Relaxed point defects in ZnBe3Te4 (I-42m)

Each is one defect in a periodic cell, named by the atoms that it adds and removes. Nearby atoms may have rearranged, and its site needn't be the most stable one. Unless it was free, the lattice is the bulk crystal's, which may come from another functional.

One Te vacancy (Be18Te23Zn6, charge +2), loosely relaxed in r2SCAN+rVV10:
47
Lattice="2.8763 -8.6288 -5.7371 2.8763 8.6288 -5.7371 8.6288 -2.8763 5.7371" pbc="T T T"
Be 5.774 -2.887 -8.645
Be 8.93 -0.351 -8.284
Be 5.403 3.174 -8.286
Te 4.362 -4.37 -7.256
Te 7.096 -1.376 -7.224
Te 4.386 1.331 -7.238
Be 6.049 -5.465 -6.061
Zn 8.627 -2.906 -5.712
Zn 2.884 -2.831 -5.741
Be 5.773 0.021 -5.718
Be 11.479 -0.017 -5.708
Zn 8.611 2.864 -5.698
Be 5.749 5.74 -5.711
Te 4.388 -1.347 -4.263
Te 7.078 -4.435 -4.215
Te 12.872 -4.382 -4.22
Te 10.119 -1.371 -4.236
Te 7.133 1.352 -4.235
Te 4.394 4.374 -4.25
Be 8.66 -5.786 -2.894
Be 11.471 -2.871 -2.881
Be 5.73 -2.847 -2.897
Be 2.874 0.022 -2.914
Be 8.628 -0.004 -2.853
Be 5.79 2.879 -2.893
Be 8.642 5.735 -2.87
Te 9.993 -9.936 -1.505
Te 7.26 -7.243 -1.482
Te 4.261 -4.238 -1.485
Te 9.977 -4.248 -1.507
Te 1.564 -1.514 -1.507
Te 7.258 -1.532 -1.507
Te 4.271 1.486 -1.521
Te 10.01 1.512 -1.493
Te 7.266 4.243 -1.485
Zn 11.25 5.495 -0.283
Be 8.622 -2.882 -0.018
Zn 5.807 0.007 -0.01
Zn 11.497 0.002 0.006
Be 8.636 2.866 -0.014
Te 9.985 -7.241 1.458
Te 7.263 -4.237 1.482
Te 4.278 -1.515 1.461
Te 9.994 -1.517 1.473
Te 7.278 1.509 1.474
Be 8.649 -0.007 2.817
Be 8.612 -5.738 2.857

One Te vacancy (Be18Te23Zn6, charge -2), relaxed in r2SCAN+rVV10:
47
Lattice="2.8763 -8.6288 -5.7371 2.8763 8.6288 -5.7371 8.6288 -2.8763 5.7371" pbc="T T T"
Be 5.636 -2.833 -8.74
Be 8.122 0.351 -8.377
Be 6.325 2.142 -8.265
Te 4.335 -4.376 -7.386
Te 7.017 -1.441 -7.197
Te 4.347 1.247 -7.201
Be 5.659 -5.811 -5.997
Zn 8.616 -2.931 -5.747
Be 5.662 -0.122 -5.682
Zn 4.564 -7.011 -4.54
Te 7.036 -4.484 -4.356
Te 12.959 -4.249 -4.41
Te 10.118 -1.408 -4.259
Te 7.117 1.313 -4.29
Te 4.366 4.394 -4.304
Te 4.298 -1.482 -4.245
Be 11.506 -3.002 -2.951
Be 5.753 2.867 -2.958
Be 8.551 -5.804 -2.947
Be 5.713 -2.992 -2.924
Be 2.798 -0.093 -2.885
Be 8.604 -0.045 -2.881
Te 4.235 1.501 -1.642
Te 7.25 4.242 -1.558
Te 10.049 -10.037 -1.461
Te 7.198 -7.294 -1.514
Te 4.231 -4.359 -1.512
Te 9.933 -4.303 -1.547
Te 7.19 -1.569 -1.526
Te 9.98 1.502 -1.534
Te 1.421 -1.449 -1.443
Be 8.649 -8.677 -0.059
Be 2.822 -2.845 -0.093
Zn 11.426 -5.874 -0.05
Zn 5.808 -5.743 0.035
Be 8.585 -2.923 -0.047
Zn 5.649 -0.014 -0.048
Zn 11.481 -0.008 -0.028
Be 8.661 2.933 -0.012
Te 9.957 -1.543 1.432
Te 7.216 1.51 1.396
Te 10.031 -7.399 1.481
Te 7.242 -4.214 1.52
Te 4.061 -1.39 1.473
Be 8.521 -0.037 2.815
Be 8.719 -5.765 2.851
Be 5.709 -2.733 2.875

One Te vacancy (Be18Te23Zn6, charge +1, atomic moments summing to 0.3 μB), relaxed in r2SCAN+rVV10:
47
Lattice="2.8763 -8.6288 -5.7371 2.8763 8.6288 -5.7371 8.6288 -2.8763 5.7371" pbc="T T T"
Be 5.741 -2.877 -8.651
Be 8.817 -0.271 -8.419
Be 5.478 3.064 -8.413
Te 4.355 -4.39 -7.268
Te 7.093 -1.384 -7.234
Te 4.37 1.326 -7.244
Be 5.876 -5.632 -5.961
Be 11.487 -0.031 -5.752
Zn 8.612 -2.917 -5.72
Be 5.762 0.008 -5.733
Zn 8.623 2.864 -5.725
Be 5.738 5.748 -5.75
Zn 3.066 -8.435 -5.575
Te 12.934 -4.33 -4.281
Te 4.378 -1.362 -4.268
Te 10.12 -1.38 -4.253
Te 4.389 4.383 -4.255
Te 7.05 -4.462 -4.25
Te 7.125 1.357 -4.247
Be 8.636 -5.786 -2.906
Be 5.724 -2.878 -2.906
Be 11.491 -2.905 -2.909
Be 2.853 -0.02 -2.891
Be 8.627 -0.01 -2.868
Be 5.768 2.878 -2.888
Te 10.046 -9.994 -1.451
Te 7.239 -7.269 -1.517
Te 4.238 -4.268 -1.513
Te 9.976 -4.259 -1.52
Te 7.248 -1.537 -1.515
Te 4.249 1.478 -1.523
Te 10.002 1.509 -1.498
Te 7.264 4.24 -1.493
Te 1.501 -1.464 -1.446
Zn 11.509 -5.737 -0.021
Be 8.62 -2.89 -0.023
Zn 5.791 0.01 -0.014
Zn 11.496 -0.004 0.008
Be 8.665 2.9 -0.017
Te 9.972 -7.246 1.454
Te 7.258 -4.242 1.485
Te 4.275 -1.529 1.458
Te 9.986 -1.524 1.474
Te 7.287 1.523 1.465
Be 8.611 -0.021 2.835
Be 8.62 -5.719 2.889
Be 5.788 -2.884 2.897

One Te vacancy (Be18Te23Zn6, charge -1, atomic moments summing to 0.5 μB), loosely relaxed in r2SCAN+rVV10:
47
Lattice="2.8763 -8.6288 -5.7371 2.8763 8.6288 -5.7371 8.6288 -2.8763 5.7371" pbc="T T T"
Be 5.651 -2.881 -8.71
Be 8.633 -0.111 -8.544
Be 5.667 2.791 -8.539
Te 4.352 -4.446 -7.302
Te 7.044 -1.389 -7.278
Te 4.312 1.298 -7.23
Be 5.74 -5.834 -5.886
Zn 8.588 -2.92 -5.788
Be 11.516 -0.098 -5.8
Be 5.703 -0.042 -5.751
Zn 8.61 2.86 -5.761
Te 12.961 -4.29 -4.367
Zn 4.4 -6.953 -4.318
Te 7.051 -4.466 -4.316
Te 4.335 -1.429 -4.291
Te 10.099 -1.418 -4.28
Te 7.106 1.325 -4.288
Te 4.35 4.364 -4.296
Be 11.503 -2.99 -2.953
Be 8.598 -5.807 -2.941
Be 5.703 -2.938 -2.927
Be 2.8 -0.099 -2.886
Be 8.612 -0.037 -2.894
Be 5.737 2.859 -2.934
Te 4.232 1.463 -1.591
Te 7.215 -7.296 -1.543
Te 4.195 -4.295 -1.527
Te 9.951 -4.303 -1.539
Te 7.221 -1.567 -1.534
Te 9.976 1.498 -1.527
Te 7.245 4.216 -1.535
Te 10.068 -10.086 -1.415
Te 1.415 -1.43 -1.424
Zn 11.474 -5.831 -0.063
Be 2.787 -2.858 -0.083
Zn 5.73 -0.004 -0.051
Be 8.593 -2.931 -0.041
Zn 11.439 -0.031 -0.008
Be 8.67 2.918 0.01
Te 4.188 -1.5 1.433
Te 7.256 1.493 1.432
Te 9.996 -7.34 1.464
Te 7.23 -4.271 1.475
Te 9.943 -1.559 1.46
Be 8.674 -5.729 2.902
Be 5.775 -2.831 2.912
Be 8.531 -0.075 2.857

One Te vacancy (Be18Te23Zn6, charge -3, atomic moments summing to 0.4 μB), relaxed in r2SCAN+rVV10:
47
Lattice="2.8763 -8.6288 -5.7371 2.8763 8.6288 -5.7371 8.6288 -2.8763 5.7371" pbc="T T T"
Be 5.638 -2.855 -8.741
Be 7.881 0.645 -8.007
Be 6.42 2.1 -8.002
Te 4.341 -4.401 -7.371
Te 7.011 -1.447 -7.219
Te 4.313 1.258 -7.205
Be 5.628 -5.867 -5.946
Zn 8.606 -2.922 -5.776
Be 5.665 -0.107 -5.718
Zn 4.535 -6.986 -4.395
Te 7.04 -4.48 -4.375
Te 12.956 -4.266 -4.41
Te 4.292 -1.467 -4.259
Te 10.125 -1.39 -4.307
Te 7.106 1.313 -4.289
Te 4.368 4.382 -4.316
Be 8.561 -5.802 -2.972
Be 11.509 -2.975 -2.979
Be 5.717 -2.974 -2.948
Be 2.791 -0.103 -2.873
Be 8.62 -0.037 -2.905
Be 5.741 2.85 -2.942
Te 7.235 -7.308 -1.567
Te 9.952 -4.294 -1.586
Te 7.225 -1.566 -1.565
Te 4.231 1.481 -1.615
Te 7.253 4.238 -1.57
Te 10.055 -10.067 -1.468
Te 4.237 -4.303 -1.531
Te 9.989 1.508 -1.548
Te 1.41 -1.456 -1.437
Be 8.661 -8.657 -0.1
Zn 11.421 -5.865 -0.068
Be 8.591 -2.937 -0.07
Be 2.858 -2.849 -0.109
Zn 5.677 -0.053 -0.053
Zn 5.774 -5.786 -0.047
Zn 11.465 -0.018 -0.03
Be 8.661 2.928 -0.03
Te 9.999 -7.361 1.447
Te 9.945 -1.554 1.432
Te 4.153 -1.487 1.429
Te 7.234 1.502 1.385
Te 7.249 -4.251 1.477
Be 8.722 -5.751 2.808
Be 5.745 -2.77 2.809
Be 8.518 -0.052 2.824

One interstitial Te atom (Be18Te25Zn6, charge -2), loosely relaxed in r2SCAN+rVV10:
49
Lattice="2.8763 -8.6288 -5.7371 2.8763 8.6288 -5.7371 8.6288 -2.8763 5.7371" pbc="T T T"
Be 5.911 -3.095 -8.708
Be 8.614 -0.036 -8.599
Te 7.067 -1.432 -7.313
Te 4.441 -4.43 -7.216
Te 4.277 1.563 -7.133
Zn 8.639 -3.057 -5.968
Be 5.612 -0.032 -5.893
Be 11.466 -0.035 -5.781
Be 5.742 -5.802 -5.705
Zn 8.571 2.868 -5.708
Be 5.811 5.686 -5.678
Zn 14.263 -2.964 -5.627
Zn 3.096 2.896 -5.33
Te 9.942 -1.408 -4.484
Te 7.006 1.25 -4.416
Te 7.112 -4.388 -4.28
Te 4.337 -1.378 -4.287
Te 4.372 -7.158 -4.226
Te 4.953 4.207 -3.92
Te 12.578 -3.775 -3.804
Be 8.452 -0.14 -3.236
Be 11.434 2.741 -2.999
Be 2.846 -5.739 -2.886
Be 5.732 -2.873 -2.911
Be 8.554 -5.723 -2.816
Be 2.825 -0.094 -2.813
Be 8.642 5.678 -2.809
Be 11.148 -2.399 -2.684
Be 6.056 2.598 -2.675
Te 9.88 1.225 -2.107
Te 9.996 -10.031 -1.483
Te 7.211 -7.257 -1.476
Te 4.248 -4.243 -1.534
Te 7.217 -1.491 -1.544
Te 9.899 -4.161 -1.44
Te 1.454 -1.598 -1.44
Te 4.251 1.424 -1.432
Te 7.501 4.037 -1.355
Zn 11.508 -5.753 -0.109
Be 8.548 -2.827 0.018
Zn 5.814 0.007 0.068
Te 10.786 2.322 0.609
Be 8.647 3.202 0.59
Te 10.031 -7.289 1.374
Te 7.232 -4.227 1.466
Te 4.299 -1.526 1.536
Te 9.973 -1.554 1.56
Te 7.229 1.554 1.64
Be 8.632 -0.016 2.922

One interstitial Te atom (Be18Te25Zn6, charge -1, atomic moments summing to 0.6 μB), loosely relaxed in r2SCAN+rVV10:
49
Lattice="2.8763 -8.6288 -5.7371 2.8763 8.6288 -5.7371 8.6288 -2.8763 5.7371" pbc="T T T"
Be 5.719 -2.931 -8.806
Be 8.603 -0.025 -8.587
Te 4.437 -4.405 -7.284
Te 7.068 -1.423 -7.282
Te 4.335 1.497 -7.12
Zn 8.607 -3.047 -5.929
Zn 2.944 -2.842 -5.872
Be 5.68 -0.036 -5.818
Be 11.478 -0.023 -5.75
Be 5.732 -5.765 -5.72
Zn 14.299 -2.93 -5.657
Zn 8.578 2.88 -5.691
Be 5.801 5.688 -5.676
Zn 3.142 2.753 -5.242
Te 9.984 -1.45 -4.431
Te 7.099 -4.381 -4.252
Te 4.343 -1.364 -4.254
Te 7.034 1.304 -4.338
Te 4.365 -7.134 -4.226
Te 10.025 -7.087 -4.066
Te 12.661 -3.928 -3.876
Te 4.798 4.295 -3.948
Be 8.443 -0.14 -3.142
Be 2.861 -5.725 -2.871
Be 5.738 -2.855 -2.888
Be 8.515 -5.726 -2.773
Be 2.838 -0.085 -2.774
Be 8.636 5.703 -2.807
Be 11.253 -2.522 -2.673
Be 5.955 2.685 -2.693
Te 10.203 1.114 -2.277
Te 9.982 -10.023 -1.463
Te 4.256 -4.23 -1.509
Te 7.238 -1.485 -1.494
Te 7.193 -7.271 -1.436
Te 9.909 -4.17 -1.435
Te 1.469 -1.596 -1.42
Te 4.239 1.454 -1.422
Te 7.455 4.058 -1.392
Be 8.573 -2.832 0.032
Zn 5.78 0.008 0.075
Te 10.56 2.124 0.333
Be 8.507 3.159 0.546
Te 10.118 -7.259 1.325
Te 7.229 -4.209 1.475
Te 4.278 -1.525 1.544
Te 9.96 -1.584 1.607
Be 8.701 -5.76 2.654
Be 8.602 -0.007 2.923

Te in place of one Zn atom (Be18Te25Zn5, charge +1, atomic moments summing to 0.6 μB), loosely relaxed in r2SCAN+rVV10:
48
Lattice="2.8763 -8.6288 -5.7371 2.8763 8.6288 -5.7371 8.6288 -2.8763 5.7371" pbc="T T T"
Be 5.752 2.872 -8.601
Be 5.814 -2.923 -8.52
Te 4.391 -4.405 -7.193
Te 7.147 -1.345 -7.224
Te 4.403 1.376 -7.212
Be 5.793 0.022 -5.751
Be 5.769 -5.77 -5.735
Zn 2.882 -2.856 -5.731
Zn 8.632 -2.87 -5.726
Be 11.43 0.057 -5.695
Zn 2.878 2.874 -5.727
Zn 8.637 2.89 -5.685
Be 5.804 5.676 -5.713
Te 4.441 -1.356 -4.289
Te 4.431 -7.079 -4.198
Te 7.127 -4.384 -4.245
Te 10.123 -1.355 -4.221
Te 7.133 1.377 -4.223
Te 4.387 4.379 -4.235
Te 12.677 -4.564 -3.967
Be 5.759 -8.636 -2.877
Be 8.615 -5.74 -2.859
Be 5.772 -2.871 -2.876
Be 2.977 0.052 -2.938
Be 5.781 2.893 -2.859
Be 11.441 -2.816 -2.77
Be 8.633 0.024 -2.838
Te 9.786 -9.719 -1.671
Te 1.802 -1.71 -1.692
Te 7.227 -7.234 -1.486
Te 4.283 -4.269 -1.495
Te 7.273 -1.513 -1.488
Te 4.266 1.533 -1.493
Te 10.024 1.544 -1.47
Te 7.286 4.27 -1.475
Te 9.953 -4.233 -1.445
Te 11.197 5.442 -0.319
Be 8.605 -2.863 0.03
Zn 5.74 -0.023 -0.032
Be 8.593 2.853 0.001
Te 4.211 -1.503 1.444
Te 10.016 -7.293 1.455
Te 7.273 -4.221 1.54
Te 9.998 -1.505 1.509
Te 7.21 1.511 1.464
Be 8.66 -5.799 2.819
Be 5.694 -2.852 2.821
Be 8.668 0.078 2.81

Zn in place of one Te atom (Be18Te23Zn7, charge +2), relaxed in r2SCAN+rVV10:
48
Lattice="2.8763 -8.6288 -5.7371 2.8763 8.6288 -5.7371 8.6288 -2.8763 5.7371" pbc="T T T"
Be 5.769 -2.886 -8.617
Be 8.809 -0.235 -8.405
Be 5.513 3.05 -8.403
Te 4.356 -4.381 -7.238
Te 7.093 -1.368 -7.215
Te 4.371 1.339 -7.218
Be 5.978 -5.534 -5.991
Zn 8.637 -2.894 -5.708
Zn 2.876 -2.842 -5.731
Be 5.756 0.014 -5.707
Be 11.475 -0.023 -5.71
Zn 2.863 2.904 -5.706
Zn 8.615 2.874 -5.689
Be 5.744 5.74 -5.71
Te 7.075 -4.428 -4.217
Te 12.886 -4.377 -4.213
Te 4.381 -1.353 -4.246
Te 10.119 -1.369 -4.223
Te 7.12 1.357 -4.227
Te 4.399 4.383 -4.229
Zn 4.308 -7.205 -3.906
Be 8.651 -5.775 -2.878
Be 5.728 -2.855 -2.88
Be 11.478 -2.878 -2.868
Be 2.869 0.016 -2.897
Be 5.779 2.88 -2.872
Be 8.62 0.001 -2.847
Be 11.494 2.901 -2.846
Be 8.645 5.747 -2.833
Te 10.012 -9.938 -1.48
Te 7.243 -7.249 -1.49
Te 4.251 -4.259 -1.494
Te 9.981 -4.248 -1.497
Te 1.554 -1.493 -1.472
Te 7.253 -1.528 -1.496
Te 4.262 1.481 -1.503
Te 10.013 1.514 -1.49
Te 7.261 4.253 -1.477
Zn 11.376 5.637 -0.124
Be 8.62 -2.882 -0.012
Zn 5.809 0.011 0.004
Be 8.646 2.882 -0.018
Te 9.986 -7.256 1.466
Te 7.264 -4.229 1.499
Te 4.266 -1.51 1.467
Te 9.994 -1.517 1.476
Te 7.287 1.532 1.487
Be 8.644 -0.004 2.827

Zn in place of one Te atom (Be18Te23Zn7, charge -4), loosely relaxed in r2SCAN+rVV10:
48
Lattice="2.8763 -8.6288 -5.7371 2.8763 8.6288 -5.7371 8.6288 -2.8763 5.7371" pbc="T T T"
Be 5.663 -2.852 -8.629
Te 4.349 -4.419 -7.267
Te 4.397 1.362 -7.251
Te 7.125 -1.412 -7.229
Be 5.757 -0.031 -5.79
Be 5.486 -6.002 -5.677
Zn 8.568 -2.915 -5.621
Zn 3.464 -7.974 -5.218
Te 7.019 -4.503 -4.282
Te 12.889 -4.329 -4.326
Te 4.376 -1.386 -4.275
Te 7.135 1.361 -4.279
Te 4.344 4.384 -4.257
Te 10.181 -1.342 -4.244
Zn 4.771 -6.801 -3.781
Be 2.992 -5.841 -2.994
Be 5.683 -8.568 -2.947
Be 8.545 -5.794 -2.869
Be 5.716 -2.951 -2.89
Be 11.535 -2.911 -2.903
Be 2.841 -0.07 -2.855
Be 8.642 -0.003 -2.884
Be 5.727 2.856 -2.893
Te 10.033 -10.055 -1.458
Te 7.301 -7.354 -1.451
Te 9.973 -4.257 -1.521
Te 4.187 -4.225 -1.456
Te 7.23 -1.525 -1.516
Te 4.206 1.497 -1.537
Te 9.98 1.524 -1.481
Te 7.233 4.235 -1.493
Te 1.449 -1.459 -1.432
Zn 5.78 -5.76 -0.086
Be 8.733 -8.622 0.009
Zn 11.482 -5.804 -0.016
Be 8.602 -2.902 -0.022
Be 2.859 -2.831 -0.003
Zn 11.502 -0.059 -0.024
Zn 5.652 -0.024 0.001
Be 8.597 2.899 0.044
Te 10.019 -7.254 1.546
Te 7.249 -4.252 1.49
Te 4.221 -1.531 1.535
Te 9.955 -1.533 1.478
Te 7.199 1.491 1.464
Be 8.684 -5.726 2.877
Be 5.749 -2.843 2.88
Be 8.543 -0.024 2.874

Zn in place of one Te atom (Be18Te23Zn7, charge -3, atomic moments summing to 0.5 μB), relaxed in r2SCAN+rVV10:
48
Lattice="2.8763 -8.6288 -5.7371 2.8763 8.6288 -5.7371 8.6288 -2.8763 5.7371" pbc="T T T"
Be 5.686 -2.826 -8.62
Te 4.344 -4.409 -7.276
Te 7.138 -1.399 -7.211
Te 4.39 1.373 -7.229
Be 5.758 -0.024 -5.775
Zn 3.656 -7.853 -5.667
Be 5.363 -6.115 -5.714
Zn 2.881 2.842 -5.735
Zn 8.498 -2.97 -5.619
Te 6.932 -4.588 -4.263
Te 12.977 -4.26 -4.33
Te 4.377 -1.407 -4.295
Te 7.124 1.358 -4.251
Te 10.133 -1.388 -4.235
Te 4.359 4.394 -4.231
Zn 4.574 -6.957 -3.716
Be 5.757 -8.605 -2.897
Be 8.547 -5.801 -2.866
Be 2.937 -5.745 -2.913
Be 5.709 -2.957 -2.886
Be 11.552 -2.906 -2.9
Be 2.872 -0.071 -2.891
Be 8.64 -0.007 -2.866
Be 5.741 2.867 -2.866
Te 10.032 -10.016 -1.463
Te 9.971 -4.256 -1.532
Te 1.491 -1.478 -1.459
Te 7.242 -1.544 -1.52
Te 4.205 1.487 -1.537
Te 9.988 1.523 -1.466
Te 7.239 4.247 -1.465
Te 7.294 -7.337 -1.425
Te 4.198 -4.214 -1.425
Be 8.689 -8.646 0.037
Zn 5.764 -5.765 -0.041
Zn 11.459 -5.811 -0.029
Be 8.612 -2.904 -0.019
Be 2.871 -2.829 0.031
Zn 5.697 -0.018 -0.025
Be 8.657 2.945 0.052
Te 7.222 1.527 1.448
Te 9.99 -7.252 1.549
Te 7.247 -4.25 1.502
Te 4.26 -1.516 1.535
Te 9.962 -1.526 1.479
Be 8.548 0.01 2.845
Be 8.653 -5.731 2.885
Be 5.759 -2.853 2.898

Be in place of one Te atom (Be19Te23Zn6, charge +2), relaxed in r2SCAN+rVV10:
48
Lattice="2.8763 -8.6288 -5.7371 2.8763 8.6288 -5.7371 8.6288 -2.8763 5.7371" pbc="T T T"
Be 5.87 -2.763 -8.718
Be 8.935 -0.369 -8.28
Be 5.524 3.02 -8.316
Te 4.367 -4.42 -7.303
Te 7.137 -1.407 -7.161
Te 4.389 1.29 -7.198
Be 5.5 -6.011 -5.762
Be 3.135 -5.899 -5.668
Zn 8.571 -3.045 -5.655
Be 11.452 -0.093 -5.746
Be 5.774 -0.021 -5.68
Zn 8.596 2.813 -5.67
Zn 2.893 2.858 -5.705
Be 5.768 5.741 -5.691
Zn 3.425 -8.193 -5.512
Te 6.942 -4.589 -4.263
Te 13.074 -4.219 -4.314
Te 4.388 -1.414 -4.248
Te 10.105 -1.442 -4.241
Te 7.107 1.332 -4.178
Te 4.416 4.36 -4.22
Be 8.614 -5.807 -2.927
Be 5.742 -2.944 -2.894
Be 11.54 -2.916 -2.909
Be 2.884 -0.045 -2.889
Be 8.637 -0.044 -2.856
Be 8.65 5.637 -2.87
Be 5.741 2.849 -2.806
Be 11.446 3.021 -2.689
Te 9.978 -4.273 -1.561
Te 10.048 -9.996 -1.481
Te 7.264 -7.271 -1.47
Te 4.252 -4.277 -1.455
Te 7.255 -1.57 -1.514
Te 4.188 1.457 -1.473
Te 10.038 1.481 -1.491
Te 7.287 4.206 -1.461
Te 1.55 -1.45 -1.391
Zn 11.527 -5.693 -0.073
Be 8.645 -2.905 -0.038
Zn 5.816 0.017 -0.036
Be 8.76 2.939 -0.001
Te 10.081 -7.364 1.435
Te 7.314 1.559 1.433
Te 7.3 -4.288 1.48
Te 9.999 -1.552 1.47
Te 4.331 -1.531 1.49
Be 8.591 -0.013 2.761

Be in place of one Te atom (Be19Te23Zn6, charge +4), loosely relaxed in r2SCAN+rVV10:
48
Lattice="2.8763 -8.6288 -5.7371 2.8763 8.6288 -5.7371 8.6288 -2.8763 5.7371" pbc="T T T"
Be 5.895 -2.786 -8.704
Be 8.953 -0.389 -8.243
Be 5.514 3.071 -8.206
Te 4.416 -4.425 -7.217
Te 7.132 -1.405 -7.158
Te 4.418 1.286 -7.188
Be 6.107 -5.572 -5.961
Zn 8.651 -2.963 -5.665
Zn 2.934 -2.711 -5.698
Be 11.435 -0.063 -5.664
Be 5.813 -0.001 -5.671
Zn 8.647 2.799 -5.665
Zn 2.91 2.857 -5.707
Be 5.778 5.683 -5.676
Te 7.107 -4.484 -4.157
Te 12.875 -4.406 -4.18
Te 4.459 -1.372 -4.194
Te 10.138 -1.42 -4.194
Te 7.16 1.33 -4.193
Te 4.419 4.337 -4.207
Be 8.509 5.557 -2.991
Be 8.692 -5.833 -2.865
Be 2.911 -0.005 -2.882
Be 5.777 -2.898 -2.836
Be 11.505 -2.884 -2.834
Be 8.648 -0.031 -2.831
Be 5.807 2.835 -2.849
Be 11.425 2.983 -2.747
Te 10.031 -10.023 -1.477
Te 7.303 -7.287 -1.453
Te 9.993 -4.274 -1.492
Te 1.621 -1.556 -1.479
Te 7.297 -1.558 -1.478
Te 4.304 1.432 -1.482
Te 10.048 1.472 -1.476
Te 4.311 -4.281 -1.431
Te 7.287 4.187 -1.44
Be 11.05 -8.131 -0.47
Zn 11.346 5.412 -0.191
Be 8.65 -2.897 -0.001
Zn 5.844 -0.041 0.017
Be 8.684 2.824 0.006
Te 10.047 -7.295 1.526
Te 7.294 -4.263 1.492
Te 10.045 -1.565 1.481
Te 4.28 -1.528 1.478
Te 7.313 1.478 1.495
Be 8.692 -0.058 2.745

Be in place of one Te atom (Be19Te23Zn6, charge -2), loosely relaxed in r2SCAN+rVV10:
48
Lattice="2.8763 -8.6288 -5.7371 2.8763 8.6288 -5.7371 8.6288 -2.8763 5.7371" pbc="T T T"
Be 5.706 -2.805 -8.695
Te 4.392 -4.394 -7.346
Te 7.124 -1.362 -7.276
Te 4.359 1.308 -7.256
Be 5.527 -6.089 -5.899
Be 5.729 -0.06 -5.782
Zn 8.474 -2.963 -5.73
Be 11.525 -0.02 -5.677
Zn 3.424 -6.984 -5.35
Te 12.965 -4.255 -4.361
Te 6.902 -4.65 -4.273
Te 4.355 -1.45 -4.305
Te 7.118 1.326 -4.28
Te 4.376 4.384 -4.272
Te 10.08 -1.452 -4.247
Be 4.878 -6.813 -3.853
Be 2.949 -5.984 -3.041
Be 5.76 -8.488 -2.928
Be 8.567 -5.844 -2.862
Be 5.68 -2.985 -2.902
Be 11.511 -2.975 -2.908
Be 2.842 -0.114 -2.888
Be 8.616 -0.039 -2.874
Be 5.752 2.851 -2.92
Be 8.654 5.745 -2.813
Te 4.254 1.447 -1.597
Te 4.185 -4.323 -1.514
Te 9.952 -4.301 -1.522
Te 7.222 -1.59 -1.536
Te 9.979 1.498 -1.482
Te 7.231 4.218 -1.478
Te 10.087 -9.97 -1.404
Te 7.296 -7.33 -1.407
Te 1.469 -1.419 -1.382
Zn 11.461 -5.869 -0.048
Zn 5.762 -5.76 -0.019
Be 2.873 -2.86 -0.035
Be 8.603 -2.924 -0.02
Zn 5.71 -0.049 -0.028
Zn 11.515 -0.042 -0.023
Be 8.668 2.924 0.033
Te 7.229 1.512 1.431
Te 7.259 -4.261 1.524
Te 4.264 -1.528 1.532
Te 9.974 -1.546 1.46
Te 9.978 -7.282 1.568
Be 8.58 0.014 2.81
Be 8.685 -5.712 2.95

Be in place of one Te atom (Be19Te23Zn6, charge -4), loosely relaxed in r2SCAN+rVV10:
48
Lattice="2.8763 -8.6288 -5.7371 2.8763 8.6288 -5.7371 8.6288 -2.8763 5.7371" pbc="T T T"
Be 5.663 -2.865 -8.633
Te 4.351 -4.433 -7.27
Te 7.114 -1.398 -7.26
Te 4.396 1.344 -7.274
Be 5.742 -0.043 -5.799
Zn 8.568 -2.891 -5.65
Be 5.452 -6.033 -5.646
Zn 3.612 -7.864 -5.002
Te 7.024 -4.496 -4.315
Te 12.91 -4.328 -4.33
Te 4.365 -1.401 -4.287
Te 10.18 -1.344 -4.263
Te 7.126 1.358 -4.293
Te 4.359 4.385 -4.271
Be 4.831 -6.721 -3.824
Be 5.547 -8.486 -3.095
Be 3.06 -5.974 -3.14
Be 8.538 -5.799 -2.89
Be 5.714 -2.963 -2.905
Be 11.53 -2.927 -2.913
Be 2.842 -0.075 -2.862
Be 8.639 -0.007 -2.901
Be 5.729 2.854 -2.897
Te 7.26 -7.346 -1.493
Te 4.181 -4.252 -1.5
Te 9.963 -4.265 -1.539
Te 7.234 -1.534 -1.537
Te 4.199 1.499 -1.539
Te 9.989 1.515 -1.498
Te 7.235 4.242 -1.497
Te 10.062 -10.07 -1.444
Te 1.439 -1.438 -1.427
Zn 5.774 -5.747 -0.096
Be 8.713 -8.615 -0.041
Zn 11.47 -5.812 -0.039
Be 8.604 -2.905 -0.036
Be 2.874 -2.833 -0.044
Zn 11.516 -0.057 -0.036
Zn 5.664 -0.031 -0.032
Be 8.619 2.9 0.029
Te 7.208 1.489 1.444
Te 10.02 -7.275 1.518
Te 7.252 -4.249 1.484
Te 4.214 -1.514 1.507
Te 9.962 -1.535 1.465
Be 8.702 -5.729 2.87
Be 5.753 -2.822 2.878
Be 8.542 -0.03 2.869

Be in place of one Te atom (Be19Te23Zn6, charge +3, atomic moments summing to 0.4 μB), relaxed in r2SCAN+rVV10:
48
Lattice="2.8763 -8.6288 -5.7371 2.8763 8.6288 -5.7371 8.6288 -2.8763 5.7371" pbc="T T T"
Be 5.887 -2.783 -8.717
Be 8.947 -0.388 -8.263
Be 5.51 3.042 -8.272
Te 4.344 -4.439 -7.239
Te 7.127 -1.41 -7.165
Te 4.399 1.286 -7.19
Be 5.941 -5.646 -5.944
Zn 2.988 -8.477 -5.663
Be 2.924 -5.9 -5.744
Zn 8.635 -2.978 -5.676
Zn 2.894 -2.786 -5.745
Be 11.44 -0.059 -5.719
Be 5.782 -0.018 -5.675
Zn 8.607 2.816 -5.687
Zn 2.901 2.855 -5.704
Be 5.759 5.726 -5.692
Te 7.054 -4.496 -4.202
Te 12.96 -4.322 -4.25
Te 4.403 -1.392 -4.221
Te 10.134 -1.423 -4.221
Te 7.137 1.327 -4.201
Te 4.42 4.346 -4.216
Be 8.662 -5.818 -2.894
Be 5.75 -2.9 -2.864
Be 11.517 -2.907 -2.865
Be 2.879 -0.025 -2.882
Be 8.644 -0.037 -2.85
Be 8.593 5.573 -2.927
Be 5.786 2.837 -2.846
Be 11.425 3.017 -2.69
Te 9.977 -9.988 -1.538
Te 7.268 -7.267 -1.474
Te 4.269 -4.264 -1.454
Te 9.986 -4.277 -1.52
Te 7.273 -1.555 -1.494
Te 4.263 1.442 -1.496
Te 10.044 1.468 -1.483
Te 7.28 4.189 -1.458
Te 1.553 -1.462 -1.407
Be 8.645 -2.902 -0.024
Zn 5.833 -0.002 -0.005
Be 8.722 2.881 -0.013
Te 10.076 -7.35 1.461
Te 7.302 -4.291 1.474
Te 10.014 -1.557 1.472
Te 4.317 -1.541 1.484
Te 7.321 1.53 1.462
Be 8.627 -0.043 2.75
